Relaxed structures from a DFT study of a neutral P atom on As's site in clean GaAs(001)-β2(2×4)

They can include metastable forms and reference structures, such as a clean host or a free molecule. Learned potentials proposed many of the starting structures, and made any amorphous part.

A slab (As87Ga76H24P), relaxed in r2SCAN+rVV10 with the first 56 atoms held:
188
Lattice="15.9741 0 0 0 15.9741 0 0 0 27.5" pbc="T T F"
H 0.833 0 6
H 3.16 0 6
H 7.154 0 6
H 8.82 0 6
H 11.147 0 6
H 15.141 0 6
H 3.16 3.994 6
H 4.827 3.994 6
H 7.154 3.994 6
H 11.147 3.994 6
H 12.814 3.994 6
H 15.141 3.994 6
H 0.833 7.987 6
H 3.16 7.987 6
H 7.154 7.987 6
H 8.82 7.987 6
H 11.147 7.987 6
H 15.141 7.987 6
H 3.16 11.981 6
H 4.827 11.981 6
H 7.154 11.981 6
H 11.147 11.981 6
H 12.814 11.981 6
H 15.141 11.981 6
As 1.997 0 6.994
As 5.99 0 6.994
As 9.984 0 6.994
As 13.977 0 6.994
As 1.997 3.994 6.994
As 5.99 3.994 6.994
As 9.984 3.994 6.994
As 13.977 3.994 6.994
As 1.997 7.987 6.994
As 5.99 7.987 6.994
As 9.984 7.987 6.994
As 13.977 7.987 6.994
As 1.997 11.981 6.994
As 5.99 11.981 6.994
As 9.984 11.981 6.994
As 13.977 11.981 6.994
Ga 1.997 1.997 8.406
Ga 5.99 1.997 8.406
Ga 9.984 1.997 8.406
Ga 13.977 1.997 8.406
Ga 1.997 5.99 8.406
Ga 5.99 5.99 8.406
Ga 9.984 5.99 8.406
Ga 13.977 5.99 8.406
Ga 1.997 9.984 8.406
Ga 5.99 9.984 8.406
Ga 9.984 9.984 8.406
Ga 13.977 9.984 8.406
Ga 1.997 13.977 8.406
Ga 5.99 13.977 8.406
Ga 9.984 13.977 8.406
Ga 13.977 13.977 8.406
As 0.018 2.023 9.825
As 4.008 1.955 9.828
As 8.015 2.027 9.832
As 12.001 1.952 9.822
As 0.02 5.964 9.811
As 4.015 6.033 9.807
As 8.004 5.96 9.808
As 12 6.036 9.811
As 4.008 9.945 9.828
As 12.001 9.94 9.822
As 0.018 10.005 9.825
As 8.015 10.008 9.832
As 8.004 13.946 9.807
As 0.02 13.95 9.811
As 4.015 14.019 9.808
As 12 14.023 9.81
Ga 0.095 4.003 11.246
Ga 4.038 4.008 11.182
Ga 12.038 4 11.172
Ga 0.045 7.975 11.227
Ga 8.053 7.966 11.219
Ga 0.1 11.985 11.241
Ga 4.036 11.996 11.185
Ga 12.039 11.988 11.173
Ga 0.049 15.966 11.221
Ga 8.048 15.958 11.213
Ga 8.106 4.011 11.256
Ga 4.093 7.974 11.278
Ga 12.09 7.982 11.285
Ga 8.102 11.994 11.251
Ga 4.09 15.959 11.28
Ga 12.091 15.968 11.285
As 2.077 4.024 12.639
As 6.054 3.993 12.586
As 10.101 4.034 12.647
As 14.033 4.02 12.595
As 2.074 12.015 12.644
As 6.053 11.98 12.586
As 10.095 12.015 12.641
As 14.04 11.999 12.588
As 10.057 7.946 12.66
As 2.06 7.956 12.65
As 6.085 7.984 12.678
As 14.065 7.961 12.708
As 2.057 15.939 12.654
As 10.05 15.938 12.651
As 6.084 15.97 12.677
As 14.072 15.953 12.701
Ga 2.097 2.011 13.991
Ga 6.064 2.029 14.038
Ga 10.033 2.011 13.983
Ga 14.051 2.045 14.017
Ga 6.075 5.952 14.037
Ga 2.098 9.999 13.992
Ga 6.065 10.017 14.039
Ga 10.034 9.998 13.985
Ga 14.05 10.03 14.019
Ga 6.064 13.939 14.038
Ga 14.009 5.939 14.121
Ga 2.003 5.972 14.122
Ga 14.053 13.925 14.099
Ga 2 13.959 14.137
Ga 10.131 13.959 14.133
Ga 10.177 5.971 14.156
As 0.119 2.049 15.368
As 4.067 2.045 15.436
As 12.009 2.044 15.361
As 8.064 2.057 15.431
As 4.067 5.936 15.448
As 8.086 5.926 15.444
As 0.119 10.03 15.368
As 4.068 10.033 15.437
As 8.065 10.042 15.433
As 12.009 10 15.365
As 8.066 13.913 15.448
As 4.064 13.923 15.454
As -0.001 5.952 15.592
P 12.126 5.96 15.575
As 0.001 13.941 15.618
As 12.13 13.945 15.613
Ga 4.052 0.001 16.746
Ga 8.077 0.002 16.727
Ga 4.054 7.987 16.744
Ga 8.08 7.985 16.729
Ga 12.299 0.133 16.83
Ga 15.802 0.131 16.828
Ga 12.293 8.04 16.777
Ga 15.815 8.098 16.811
Ga 12.217 3.93 16.91
Ga 15.897 3.881 16.974
Ga 4.119 3.989 16.954
Ga 8.018 3.99 16.959
Ga 12.216 11.837 16.973
Ga 15.884 11.847 16.989
Ga 4.118 11.975 16.959
Ga 8.016 11.974 16.961
As 1.963 0.015 18.096
As 6.07 0.003 18.071
As 10.163 0.013 18.081
As 1.966 8 18.093
As 6.072 7.987 18.069
As 10.172 7.987 18.073
As 14.048 0.752 18.432
As 2.084 3.981 18.395
As 10.069 3.991 18.374
As 14.039 8.642 18.401
As 2.08 11.967 18.4
As 10.058 11.967 18.393
As 14.033 3.281 18.46
As 6.069 3.985 18.496
As 14.043 11.169 18.49
As 6.068 11.971 18.502
Ga 9.468 1.863 19.45
Ga 2.666 6.13 19.44
Ga 9.473 6.126 19.43
Ga 2.665 14.118 19.442
Ga 9.475 14.118 19.437
Ga 2.685 1.855 19.468
Ga 2.686 9.841 19.468
Ga 9.47 9.833 19.452
Ga 6.074 1.78 19.732
Ga 6.073 6.196 19.717
Ga 6.076 9.762 19.733
Ga 6.074 14.187 19.719
As 8.02 1.253 21.242
As 4.128 6.717 21.23
As 8.021 6.714 21.227
As 8.022 9.221 21.241
As 4.128 14.709 21.231
As 8.021 14.719 21.23
As 4.137 1.241 21.253
As 4.138 9.223 21.253

A slab (As87Ga76H24P), relaxed in r2SCAN+rVV10 with the first 56 atoms held:
188
Lattice="15.9741 0 0 0 15.9741 0 0 0 27.5" pbc="T T F"
H 0.833 0 6
H 3.16 0 6
H 7.154 0 6
H 8.82 0 6
H 11.147 0 6
H 15.141 0 6
H 3.16 3.994 6
H 4.827 3.994 6
H 7.154 3.994 6
H 11.147 3.994 6
H 12.814 3.994 6
H 15.141 3.994 6
H 0.833 7.987 6
H 3.16 7.987 6
H 7.154 7.987 6
H 8.82 7.987 6
H 11.147 7.987 6
H 15.141 7.987 6
H 3.16 11.981 6
H 4.827 11.981 6
H 7.154 11.981 6
H 11.147 11.981 6
H 12.814 11.981 6
H 15.141 11.981 6
As 1.997 0 6.994
As 5.99 0 6.994
As 9.984 0 6.994
As 13.977 0 6.994
As 1.997 3.994 6.994
As 5.99 3.994 6.994
As 9.984 3.994 6.994
As 13.977 3.994 6.994
As 1.997 7.987 6.994
As 5.99 7.987 6.994
As 9.984 7.987 6.994
As 13.977 7.987 6.994
As 1.997 11.981 6.994
As 5.99 11.981 6.994
As 9.984 11.981 6.994
As 13.977 11.981 6.994
Ga 1.997 1.997 8.406
Ga 5.99 1.997 8.406
Ga 9.984 1.997 8.406
Ga 13.977 1.997 8.406
Ga 1.997 5.99 8.406
Ga 5.99 5.99 8.406
Ga 9.984 5.99 8.406
Ga 13.977 5.99 8.406
Ga 1.997 9.984 8.406
Ga 5.99 9.984 8.406
Ga 9.984 9.984 8.406
Ga 13.977 9.984 8.406
Ga 1.997 13.977 8.406
Ga 5.99 13.977 8.406
Ga 9.984 13.977 8.406
Ga 13.977 13.977 8.406
As 0.02 2.021 9.821
As 4.008 1.957 9.828
As 8.013 2.025 9.828
As 12.001 1.953 9.821
As 0.019 5.968 9.814
As 4.015 6.033 9.808
As 8.006 5.965 9.812
As 12 6.036 9.81
As 4.008 9.944 9.828
As 12.001 9.94 9.822
As 0.019 10.007 9.822
As 8.014 10.011 9.83
As 0.018 13.947 9.814
As 8.006 13.942 9.812
As 4.015 14.02 9.808
As 12 14.023 9.81
Ga 0.1 3.999 11.239
Ga 4.037 4.008 11.184
Ga 8.101 4.008 11.25
Ga 12.039 4.001 11.171
Ga 0.045 7.984 11.228
Ga 8.055 7.978 11.222
Ga 0.095 11.98 11.247
Ga 4.037 11.995 11.183
Ga 12.038 11.989 11.172
Ga 0.049 15.966 11.219
Ga 8.048 15.958 11.211
Ga 4.092 7.974 11.279
Ga 12.09 7.98 11.285
Ga 8.108 11.988 11.259
Ga 4.091 15.961 11.278
Ga 12.09 15.969 11.284
As 2.075 4.026 12.641
As 6.053 3.993 12.585
As 10.094 4.025 12.639
As 14.04 4.012 12.585
As 2.075 12.014 12.641
As 6.054 11.98 12.586
As 14.032 11.99 12.596
As 10.049 15.943 12.649
As 2.059 7.954 12.653
As 6.085 7.983 12.678
As 10.059 7.964 12.664
As 14.064 7.975 12.709
As 10.103 12.003 12.651
As 2.058 15.942 12.651
As 6.084 15.971 12.676
As 14.072 15.957 12.698
Ga 2.097 2.012 13.991
Ga 6.065 2.03 14.037
Ga 10.036 2.012 13.99
Ga 14.053 2.045 14.021
Ga 6.065 5.952 14.038
Ga 2.091 9.999 13.99
Ga 6.074 10.017 14.037
Ga 10.094 10 14.029
Ga 6.065 13.94 14.037
Ga 14.05 5.938 14.091
Ga 2.004 5.971 14.13
Ga 10.128 5.971 14.124
Ga 14.003 10.031 14.05
Ga 14.052 13.927 14.089
Ga 2.003 13.96 14.129
Ga 10.127 13.96 14.122
As 0.12 2.046 15.37
As 4.068 2.046 15.436
As 12.014 2.032 15.37
As 8.064 2.056 15.432
As 8.068 5.927 15.447
As 0.104 10.033 15.364
As 4.068 10.032 15.433
As 8.081 10.044 15.429
P 12.02 10.016 15.363
As 8.067 13.912 15.446
As 4.064 5.935 15.452
As 4.064 13.923 15.451
As 0.004 5.953 15.603
As 12.123 5.972 15.598
As 0.004 13.942 15.603
As 12.123 13.938 15.595
Ga 4.054 0.001 16.744
Ga 8.078 0 16.727
Ga 4.05 7.989 16.744
Ga 8.075 7.991 16.728
Ga 12.301 0.112 16.83
Ga 15.809 0.121 16.822
Ga 15.806 8.108 16.817
Ga 12.285 8.152 16.777
Ga 12.212 11.811 16.91
Ga 12.219 3.875 16.971
Ga 15.892 3.872 16.983
Ga 4.12 3.987 16.957
Ga 8.017 3.988 16.96
Ga 15.888 11.857 16.977
Ga 4.116 11.973 16.955
Ga 8.014 11.972 16.959
As 1.966 0.013 18.094
As 6.071 0 18.07
As 10.164 0.016 18.081
As 1.961 8.001 18.094
As 6.068 7.989 18.069
As 10.167 8.012 18.07
As 14.057 0.705 18.434
As 2.084 3.98 18.398
As 10.059 3.981 18.392
As 14.033 8.696 18.405
As 2.078 11.967 18.396
As 10.066 11.96 18.373
As 14.052 3.232 18.493
As 6.07 3.982 18.501
As 14.029 11.215 18.464
As 6.065 11.968 18.496
Ga 2.666 6.13 19.44
Ga 9.484 6.138 19.422
Ga 2.665 14.116 19.441
Ga 9.483 14.11 19.421
Ga 2.685 1.853 19.469
Ga 9.458 1.854 19.466
Ga 2.683 9.841 19.468
Ga 9.454 9.846 19.455
Ga 6.074 1.774 19.736
Ga 6.074 6.197 19.716
Ga 6.071 9.764 19.733
Ga 6.072 14.18 19.716
As 4.129 6.719 21.229
As 8.028 6.723 21.218
As 8.014 9.229 21.247
As 4.129 14.704 21.23
As 8.025 14.693 21.22
As 4.136 1.236 21.254
As 8.014 1.227 21.252
As 4.134 9.225 21.253

A slab (As87Ga76H24P), relaxed in r2SCAN+rVV10 with the first 56 atoms held:
188
Lattice="15.9741 0 0 0 15.9741 0 0 0 27.5" pbc="T T F"
H 0.833 0 6
H 3.16 0 6
H 7.154 0 6
H 8.82 0 6
H 11.147 0 6
H 15.141 0 6
H 3.16 3.994 6
H 4.827 3.994 6
H 7.154 3.994 6
H 11.147 3.994 6
H 12.814 3.994 6
H 15.141 3.994 6
H 0.833 7.987 6
H 3.16 7.987 6
H 7.154 7.987 6
H 8.82 7.987 6
H 11.147 7.987 6
H 15.141 7.987 6
H 3.16 11.981 6
H 4.827 11.981 6
H 7.154 11.981 6
H 11.147 11.981 6
H 12.814 11.981 6
H 15.141 11.981 6
As 1.997 0 6.994
As 5.99 0 6.994
As 9.984 0 6.994
As 13.977 0 6.994
As 1.997 3.994 6.994
As 5.99 3.994 6.994
As 9.984 3.994 6.994
As 13.977 3.994 6.994
As 1.997 7.987 6.994
As 5.99 7.987 6.994
As 9.984 7.987 6.994
As 13.977 7.987 6.994
As 1.997 11.981 6.994
As 5.99 11.981 6.994
As 9.984 11.981 6.994
As 13.977 11.981 6.994
Ga 1.997 1.997 8.406
Ga 5.99 1.997 8.406
Ga 9.984 1.997 8.406
Ga 13.977 1.997 8.406
Ga 1.997 5.99 8.406
Ga 5.99 5.99 8.406
Ga 9.984 5.99 8.406
Ga 13.977 5.99 8.406
Ga 1.997 9.984 8.406
Ga 5.99 9.984 8.406
Ga 9.984 9.984 8.406
Ga 13.977 9.984 8.406
Ga 1.997 13.977 8.406
Ga 5.99 13.977 8.406
Ga 9.984 13.977 8.406
Ga 13.977 13.977 8.406
As 0.019 2.021 9.821
As 4.008 1.957 9.827
As 8.013 2.025 9.828
As 12.001 1.953 9.821
As 0.02 5.963 9.81
As 4.02 6.041 9.813
As 8 5.968 9.813
As 11.999 6.035 9.809
As 4.013 9.936 9.834
As 12.001 9.941 9.821
As 0.02 10.008 9.821
As 8.009 10.003 9.834
As 8.004 13.946 9.807
As 0.02 13.951 9.81
As 4.015 14.019 9.806
As 12 14.023 9.81
Ga 0.101 3.998 11.239
Ga 4.039 4.011 11.179
Ga 8.101 4.01 11.246
Ga 12.038 4 11.171
Ga 0.057 7.979 11.218
Ga 8 7.971 11.243
Ga 0.101 11.986 11.239
Ga 4.039 11.993 11.179
Ga 8.101 11.991 11.247
Ga 12.038 11.988 11.171
Ga 0.048 15.966 11.219
Ga 8.049 15.958 11.211
Ga 4.14 7.974 11.304
Ga 12.082 7.981 11.282
Ga 4.091 15.96 11.276
Ga 12.091 15.968 11.284
As 2.077 4.028 12.638
As 6.054 4.011 12.581
As 10.094 4.028 12.638
As 14.04 4.012 12.584
As 2.076 7.954 12.646
As 10.035 7.954 12.647
As 2.077 12.012 12.638
As 6.053 11.962 12.581
As 10.093 12.011 12.638
As 14.04 11.999 12.585
As 2.058 15.941 12.649
As 10.05 15.941 12.649
P 6.082 7.982 12.661
As 14.071 7.968 12.694
As 6.084 15.97 12.673
As 14.071 15.955 12.698
Ga 2.096 2.013 13.986
Ga 6.065 2.039 14.029
Ga 10.035 2.013 13.986
Ga 14.051 2.045 14.019
Ga 6.066 6.009 13.99
Ga 2.098 9.996 13.988
Ga 6.066 9.958 13.99
Ga 10.035 9.996 13.988
Ga 14.052 10.03 14.018
Ga 6.066 13.93 14.029
Ga 14.053 5.94 14.09
Ga 2.006 5.976 14.125
Ga 10.127 5.975 14.126
Ga 14.053 13.925 14.092
Ga 2.004 13.958 14.124
Ga 10.129 13.958 14.124
As 0.119 2.047 15.366
As 4.069 2.046 15.427
As 12.012 2.032 15.367
As 8.062 2.057 15.426
As 4.077 5.947 15.429
As 8.056 5.937 15.428
As 0.12 10.032 15.365
As 4.08 10.021 15.414
As 8.052 10.031 15.413
As 12.012 10.017 15.367
As 4.067 13.921 15.442
As 8.066 13.912 15.441
As 0.007 5.955 15.6
As 12.126 5.96 15.602
As 0.006 13.941 15.601
As 12.126 13.946 15.602
Ga 4.056 0.001 16.734
Ga 8.077 0.001 16.722
Ga 4.054 7.988 16.737
Ga 8.08 7.988 16.725
Ga 12.3 0.117 16.828
Ga 15.808 0.122 16.817
Ga 12.3 8.104 16.83
Ga 15.809 8.108 16.818
Ga 4.128 3.995 16.937
Ga 8.008 3.995 16.944
Ga 4.128 11.966 16.937
Ga 8.007 11.967 16.945
Ga 12.217 3.869 16.97
Ga 15.892 3.873 16.978
Ga 12.217 11.854 16.97
Ga 15.892 11.857 16.978
As 1.968 0.014 18.083
As 6.07 0.001 18.064
As 10.161 0.014 18.081
As 1.967 8.001 18.087
As 6.07 7.988 18.066
As 10.162 8.001 18.084
As 14.058 0.706 18.432
As 2.09 3.984 18.379
As 10.048 3.984 18.381
As 14.058 8.693 18.433
As 2.091 11.963 18.379
As 10.048 11.963 18.381
As 14.052 3.232 18.491
As 6.066 3.986 18.491
As 14.052 11.218 18.491
As 6.066 11.967 18.492
Ga 2.666 6.13 19.433
Ga 9.468 6.13 19.433
Ga 2.668 14.115 19.427
Ga 9.466 14.114 19.427
Ga 2.687 1.856 19.454
Ga 9.448 1.857 19.455
Ga 2.686 9.841 19.461
Ga 9.45 9.841 19.462
Ga 6.069 1.777 19.726
Ga 6.069 6.197 19.714
Ga 6.069 9.762 19.731
Ga 6.069 14.182 19.71
As 4.131 1.238 21.245
As 8.006 1.238 21.247
As 4.123 6.719 21.227
As 8.013 6.718 21.229
As 4.131 9.225 21.25
As 4.123 14.706 21.222
As 8.013 14.705 21.224
As 8.006 9.225 21.252

A slab (As87Ga76H24P), relaxed in r2SCAN+rVV10 with the first 56 atoms held:
188
Lattice="15.9741 0 0 0 15.9741 0 0 0 27.5" pbc="T T F"
H 0.833 0 6
H 3.16 0 6
H 7.154 0 6
H 8.82 0 6
H 11.147 0 6
H 15.141 0 6
H 3.16 3.994 6
H 4.827 3.994 6
H 7.154 3.994 6
H 11.147 3.994 6
H 12.814 3.994 6
H 15.141 3.994 6
H 0.833 7.987 6
H 3.16 7.987 6
H 7.154 7.987 6
H 8.82 7.987 6
H 11.147 7.987 6
H 15.141 7.987 6
H 3.16 11.981 6
H 4.827 11.981 6
H 7.154 11.981 6
H 11.147 11.981 6
H 12.814 11.981 6
H 15.141 11.981 6
As 1.997 0 6.994
As 5.99 0 6.994
As 9.984 0 6.994
As 13.977 0 6.994
As 1.997 3.994 6.994
As 5.99 3.994 6.994
As 9.984 3.994 6.994
As 13.977 3.994 6.994
As 1.997 7.987 6.994
As 5.99 7.987 6.994
As 9.984 7.987 6.994
As 13.977 7.987 6.994
As 1.997 11.981 6.994
As 5.99 11.981 6.994
As 9.984 11.981 6.994
As 13.977 11.981 6.994
Ga 1.997 1.997 8.406
Ga 5.99 1.997 8.406
Ga 9.984 1.997 8.406
Ga 13.977 1.997 8.406
Ga 1.997 5.99 8.406
Ga 5.99 5.99 8.406
Ga 9.984 5.99 8.406
Ga 13.977 5.99 8.406
Ga 1.997 9.984 8.406
Ga 5.99 9.984 8.406
Ga 9.984 9.984 8.406
Ga 13.977 9.984 8.406
Ga 1.997 13.977 8.406
Ga 5.99 13.977 8.406
Ga 9.984 13.977 8.406
Ga 13.977 13.977 8.406
As 0.02 2.02 9.821
As 4.008 1.957 9.827
As 8.013 2.024 9.827
As 12.001 1.953 9.821
As 0.019 5.963 9.81
As 4.016 6.032 9.806
As 8.009 5.97 9.815
As 11.995 6.043 9.815
As 4.008 9.945 9.827
As 11.996 9.933 9.827
As 0.019 10.009 9.821
As 8.019 10.001 9.836
As 8.004 13.945 9.807
As 0.02 13.951 9.81
As 4.015 14.019 9.807
As 11.999 14.023 9.81
Ga 0.099 3.998 11.239
Ga 4.038 4.008 11.183
Ga 8.103 4.009 11.245
Ga 12.037 4.003 11.167
Ga 0.039 7.979 11.217
Ga 8.1 7.971 11.246
Ga 0.099 11.986 11.24
Ga 4.037 11.996 11.184
Ga 8.104 11.991 11.247
Ga 12.036 11.985 11.168
Ga 0.049 15.966 11.22
Ga 8.048 15.958 11.211
Ga 4.101 7.974 11.275
Ga 12.04 7.981 11.312
Ga 4.091 15.96 11.277
Ga 12.09 15.968 11.284
As 2.075 4.027 12.639
As 6.055 3.995 12.583
As 10.094 4.041 12.634
As 14.039 4.013 12.583
As 2.059 7.955 12.645
P 10.053 7.957 12.641
As 2.075 12.014 12.64
As 6.055 11.978 12.583
As 10.094 11.993 12.638
As 14.038 11.997 12.584
As 10.05 15.94 12.649
As 6.1 7.983 12.672
As 14.054 7.968 12.693
As 2.058 15.941 12.65
As 6.084 15.97 12.674
As 14.071 15.955 12.698
Ga 10.038 9.942 13.948
Ga 2.097 2.012 13.989
Ga 6.064 2.031 14.033
Ga 10.034 2.02 13.984
Ga 14.052 2.046 14.017
Ga 6.065 5.955 14.035
Ga 2.097 9.997 13.987
Ga 6.066 10.014 14.035
Ga 14.051 10.029 14.018
Ga 6.064 13.938 14.033
Ga 14.051 5.941 14.089
Ga 2.004 5.975 14.124
Ga 10.124 6.027 14.077
Ga 10.128 13.949 14.122
Ga 14.053 13.924 14.09
Ga 2.003 13.96 14.128
As 0.119 2.048 15.366
As 4.068 2.046 15.432
As 12.01 2.031 15.363
As 8.064 2.057 15.426
As 4.065 5.937 15.447
As 8.077 5.936 15.429
As 0.119 10.032 15.365
As 4.068 10.031 15.432
As 8.075 10.032 15.414
As 12.003 10.008 15.353
As 4.065 13.922 15.448
As 8.067 13.912 15.442
As 0.006 5.956 15.599
As 12.112 5.97 15.581
As 0.005 13.943 15.603
As 12.125 13.946 15.599
Ga 4.054 0.001 16.74
Ga 8.081 0.001 16.723
Ga 4.054 7.988 16.741
Ga 8.078 7.988 16.725
Ga 12.298 0.119 16.826
Ga 15.807 0.124 16.82
Ga 12.3 8.102 16.822
Ga 15.809 8.108 16.818
Ga 8.026 3.995 16.946
Ga 8.024 11.967 16.947
Ga 12.209 3.877 16.955
Ga 15.891 3.875 16.976
Ga 4.119 3.989 16.951
Ga 12.207 11.849 16.956
Ga 15.888 11.858 16.977
Ga 4.118 11.973 16.952
As 1.965 0.014 18.09
As 6.073 0.002 18.064
As 10.162 0.014 18.082
As 1.965 8.001 18.091
As 6.071 7.988 18.067
As 10.163 8.001 18.082
As 14.053 0.716 18.429
As 2.083 3.981 18.392
As 10.057 3.984 18.39
As 14.054 8.69 18.428
As 2.081 11.967 18.393
As 10.055 11.966 18.39
As 14.044 3.244 18.481
As 6.073 3.987 18.487
As 14.041 11.215 18.479
As 6.072 11.966 18.488
Ga 2.665 6.13 19.437
Ga 9.472 6.132 19.434
Ga 2.665 14.117 19.436
Ga 9.473 14.117 19.432
Ga 2.685 1.854 19.463
Ga 9.455 1.856 19.46
Ga 2.684 9.841 19.465
Ga 9.454 9.84 19.463
Ga 6.076 1.779 19.725
Ga 6.072 6.196 19.714
Ga 6.072 9.763 19.731
Ga 6.075 14.181 19.708
As 4.139 1.238 21.245
As 8.01 1.239 21.249
As 4.127 6.719 21.227
As 8.016 6.718 21.23
As 4.131 14.706 21.223
As 8.017 14.706 21.227
As 4.134 9.225 21.25
As 8.008 9.225 21.252

A slab (As87Ga76H24P), relaxed in r2SCAN+rVV10 with the first 56 atoms held:
188
Lattice="15.9741 0 0 0 15.9741 0 0 0 27.5" pbc="T T F"
H 0.833 0 6
H 3.16 0 6
H 7.154 0 6
H 8.82 0 6
H 11.147 0 6
H 15.141 0 6
H 3.16 3.994 6
H 4.827 3.994 6
H 7.154 3.994 6
H 11.147 3.994 6
H 12.814 3.994 6
H 15.141 3.994 6
H 0.833 7.987 6
H 3.16 7.987 6
H 7.154 7.987 6
H 8.82 7.987 6
H 11.147 7.987 6
H 15.141 7.987 6
H 3.16 11.981 6
H 4.827 11.981 6
H 7.154 11.981 6
H 11.147 11.981 6
H 12.814 11.981 6
H 15.141 11.981 6
As 1.997 0 6.994
As 5.99 0 6.994
As 9.984 0 6.994
As 13.977 0 6.994
As 1.997 3.994 6.994
As 5.99 3.994 6.994
As 9.984 3.994 6.994
As 13.977 3.994 6.994
As 1.997 7.987 6.994
As 5.99 7.987 6.994
As 9.984 7.987 6.994
As 13.977 7.987 6.994
As 1.997 11.981 6.994
As 5.99 11.981 6.994
As 9.984 11.981 6.994
As 13.977 11.981 6.994
Ga 1.997 1.997 8.406
Ga 5.99 1.997 8.406
Ga 9.984 1.997 8.406
Ga 13.977 1.997 8.406
Ga 1.997 5.99 8.406
Ga 5.99 5.99 8.406
Ga 9.984 5.99 8.406
Ga 13.977 5.99 8.406
Ga 1.997 9.984 8.406
Ga 5.99 9.984 8.406
Ga 9.984 9.984 8.406
Ga 13.977 9.984 8.406
Ga 1.997 13.977 8.406
Ga 5.99 13.977 8.406
Ga 9.984 13.977 8.406
Ga 13.977 13.977 8.406
As 0.02 2.019 9.821
As 4.013 1.967 9.835
As 8.008 2.031 9.834
As 12.001 1.952 9.821
As 0.02 5.965 9.81
As 4.021 6.022 9.815
As 7.999 5.952 9.813
As 11.999 6.038 9.809
As 4.008 9.943 9.827
As 12.001 9.94 9.821
As 0.019 10.007 9.821
As 8.013 10.011 9.827
As 8.004 13.947 9.807
As 0.02 13.951 9.81
As 4.015 14.02 9.806
As 12 14.023 9.81
Ga 0.109 3.999 11.236
Ga 4.09 4.008 11.217
Ga 12.029 4.001 11.169
Ga 0.049 7.98 11.221
Ga 8.047 7.969 11.208
Ga 0.1 11.985 11.239
Ga 4.036 11.995 11.181
Ga 8.103 11.994 11.249
Ga 12.039 11.988 11.171
Ga 0.049 15.966 11.22
Ga 8.047 15.961 11.208
Ga 8.049 4.006 11.28
Ga 4.092 7.971 11.273
Ga 12.09 7.982 11.285
Ga 4.093 15.963 11.273
Ga 12.09 15.968 11.285
As 2.091 4.026 12.636
P 6.055 3.994 12.58
As 10.076 4.026 12.634
As 14.04 4.012 12.58
As 2.06 7.952 12.649
As 10.049 7.952 12.649
As 2.075 12.013 12.639
As 6.053 11.98 12.581
As 10.095 12.013 12.639
As 14.04 11.999 12.585
As 2.06 15.943 12.649
As 10.049 15.942 12.649
As 6.084 0.013 12.671
As 6.084 7.967 12.671
As 14.071 7.968 12.698
As 14.071 15.955 12.698
Ga 2.096 2.014 13.988
Ga 10.034 2.014 13.987
Ga 14.051 2.046 14.017
Ga 6.065 2.083 13.991
Ga 6.066 5.901 13.991
Ga 2.096 9.997 13.987
Ga 6.065 10.009 14.03
Ga 10.035 9.997 13.986
Ga 14.051 10.031 14.019
Ga 6.065 13.947 14.029
Ga 14.052 5.936 14.09
Ga 2.004 5.969 14.126
Ga 10.127 5.968 14.125
Ga 14.052 13.926 14.092
Ga 2.004 13.961 14.125
Ga 10.128 13.96 14.125
As 0.118 2.047 15.365
As 12.012 2.032 15.366
As 4.078 2.056 15.414
As 8.053 2.066 15.413
As 4.076 5.925 15.429
As 8.057 5.916 15.429
As 0.119 10.033 15.366
As 4.069 10.032 15.427
As 8.062 10.042 15.426
As 12.011 10.017 15.368
As 4.067 13.924 15.443
As 8.065 13.914 15.442
As 0.006 5.953 15.601
As 12.126 5.958 15.601
As 0.006 13.941 15.602
As 12.126 13.946 15.603
Ga 4.064 0.009 16.724
Ga 8.069 0.009 16.712
Ga 4.064 7.98 16.724
Ga 8.07 7.981 16.712
Ga 12.298 0.118 16.828
Ga 15.809 0.122 16.817
Ga 12.299 8.103 16.828
Ga 15.809 8.107 16.817
Ga 4.119 3.987 16.946
Ga 4.12 11.974 16.948
Ga 12.217 3.868 16.97
Ga 15.89 3.871 16.979
Ga 8.016 3.988 16.953
Ga 12.217 11.854 16.97
Ga 15.891 11.858 16.978
Ga 8.015 11.975 16.955
As 1.975 0.019 18.074
As 6.069 0.004 18.065
As 10.153 0.019 18.072
As 1.975 7.996 18.075
As 6.07 7.986 18.065
As 10.154 7.996 18.073
As 14.057 0.705 18.432
As 2.084 3.981 18.388
As 10.054 3.981 18.39
As 14.058 8.691 18.432
As 2.084 11.968 18.388
As 10.054 11.968 18.39
As 14.051 3.231 18.492
As 6.066 3.983 18.492
As 14.051 11.217 18.491
As 6.066 11.97 18.494
Ga 2.666 6.13 19.431
Ga 9.468 6.13 19.431
Ga 2.667 14.121 19.426
Ga 9.466 14.121 19.426
Ga 2.685 1.855 19.459
Ga 9.449 1.855 19.46
Ga 2.687 9.838 19.454
Ga 9.447 9.838 19.455
Ga 6.068 1.779 19.729
Ga 6.068 6.194 19.713
Ga 6.068 9.762 19.728
Ga 6.068 14.184 19.711
As 4.131 1.239 21.248
As 8.005 1.239 21.25
As 4.123 6.718 21.225
As 8.013 6.717 21.227
As 4.13 9.224 21.246
As 8.006 9.224 21.248
As 4.122 14.707 21.223
As 8.013 14.706 21.225
